Relaxed crystal structures

Cs3PdH (Pm-3m), relaxed in r2SCAN:
{"group": "Pm-3m", "cell": {"a": 5.782}, "sites": [["H", "1a", 0, 0, 0], ["Cs", "3d", 0.5, 0, 0], ["Pd", "1b", 0.5, 0.5, 0.5]]}

Cs2Pd (P63/mmc), relaxed in r2SCAN:
{"group": "P6_3/mmc", "cell": {"a": 5.915, "c": 8.177}, "sites": [["Cs", "2a", 0, 0, 0], ["Cs", "2d", "1/3", "2/3", 0.75], ["Pd", "2c", "1/3", "2/3", 0.25]]}

CsPd2H (Fd-3m), relaxed in r2SCAN:
{"group": "Fd-3m", "origin": 2, "cell": {"a": 8.437}, "sites": [["H", "8a", 0.125, 0.125, 0.125], ["Cs", "8b", 0.375, 0.375, 0.375], ["Pd", "16c", 0, 0, 0]]}

CsPd2H (Fd-3m), relaxed in PBEsol:
{"group": "Fd-3m", "origin": 2, "cell": {"a": 8.307}, "sites": [["H", "8a", 0.125, 0.125, 0.125], ["Cs", "8b", 0.375, 0.375, 0.375], ["Pd", "16c", 0, 0, 0]]}

Cs2Pd3PtH2 (R-3m), relaxed in r2SCAN:
{"group": "R-3m", "cell": {"a": 6.025, "c": 14.317}, "sites": [["Pt", "3a", 0, 0, 0], ["Pd", "9d", 0.5, 0, 0.5], ["Cs", "6c", 0, 0, 0.3741], ["H", "6c", 0, 0, 0.1241]]}

CsPtH (Cmcm), relaxed in r2SCAN:
{"group": "Cmcm", "cell": {"a": 6.107, "b": 9.548, "c": 5.407}, "sites": [["Cs", "4c", 0, 0.6662, 0.25], ["Pt", "4a", 0, 0, 0], ["H", "4c", 0, 0.1111, 0.25]]}

Cs2Pd3H2 (R-3m), relaxed in r2SCAN:
{"group": "R-3m", "cell": {"a": 5.635, "c": 18.031}, "sites": [["Pd", "9d", 0.5, 0, 0.5], ["Cs", "6c", 0, 0, 0.3902], ["H", "6c", 0, 0, 0.2078]]}

Cs4Pd7H4 (P-3m1), relaxed in r2SCAN:
{"group": "P-3m1", "cell": {"a": 5.813, "c": 10.829}, "sites": [["Pd", "1a", 0, 0, 0], ["Pd", "6i", 0.8307, 0.1693, 0.2265], ["H", "2c", 0, 0, 0.1715], ["H", "2d", "2/3", "1/3", 0.2948], ["Cs", "2d", "1/3", "2/3", 0.0613], ["Cs", "2d", "1/3", "2/3", 0.4091]]}

CsK2PdH3 (P4/mmm), relaxed in r2SCAN:
{"group": "P4/mmm", "cell": {"a": 5.101, "c": 6.209}, "sites": [["H", "1a", 0, 0, 0], ["K", "2f", 0, 0.5, 0], ["Cs", "1b", 0, 0, 0.5], ["Pd", "1d", 0.5, 0.5, 0.5], ["H", "2h", 0.5, 0.5, 0.2299]]}
